Relaxed surfaces of CaSi4O9 (P21/c)

Miller indices refer to the conventional cell with roughly a = 4.7 Å, b = 21.9 Å, c = 7.5 Å, beta = 94.8°. A slab's termination, or an adsorbate's site, needn't be the most stable one. Unless it was free, the lattice is the bulk crystal's, which may come from another functional.

A (010) slab (4 Ca, 36 O and 16 Si atoms), relaxed in r2SCAN:
56
Lattice="4.7824 0 0 -0.5217 7.6471 0 0 0 35.809" pbc="T T F"
O 0.331 0.823 8.076
Ca 3.87 2.587 8.27
O 1.053 3.656 8.458
O 1.193 6.262 8.939
Si 1.085 0.078 9.235
Si 1.433 4.771 9.512
O 2.431 0.94 9.726
O 3.019 4.566 9.955
O -0.46 7.584 10.54
O 4.135 2.424 10.817
Si 3.586 0.89 10.866
O 0.642 4.671 10.955
Si 3.977 4.01 11.148
O 2.939 0.53 12.291
O 3.431 4.209 12.653
Si 3.454 0.302 13.8
O 3.592 6.485 13.943
Si 3.864 4.907 14.042
O 4.618 1.374 14.153
O 0.627 4.61 14.396
O 2.224 0.456 14.815
O 3.034 4.381 15.347
Si 0.873 1.136 15.392
Si 1.444 4.195 15.755
O 1.205 2.603 16.058
O 0.245 0.297 16.582
O 1.118 5.07 17.03
Ca 3.82 5.956 17.411
Ca 0.44 1.691 18.398
O 3.143 2.577 18.779
O 4.016 7.351 19.227
O 3.056 5.045 19.751
Si 2.817 3.452 20.054
Si 3.387 6.511 20.417
O 1.227 3.267 20.462
O 2.037 7.192 20.994
O 3.634 3.037 21.413
O -0.357 6.273 21.656
Si 0.397 2.74 21.767
O 0.669 1.162 21.866
Si 0.806 7.346 22.009
O 0.829 3.438 23.156
O 1.322 7.117 23.518
Si 0.284 3.637 24.661
O 3.619 2.976 24.854
Si 0.675 6.757 24.943
O 0.126 5.223 24.992
O 4.721 0.063 25.269
O 1.241 3.081 25.854
O 1.829 6.707 26.083
Si 2.827 2.876 26.297
Si 3.176 7.569 26.574
O 3.068 1.386 26.87
O 3.208 3.991 27.351
Ca 0.391 5.06 27.539
O 3.93 6.825 27.733
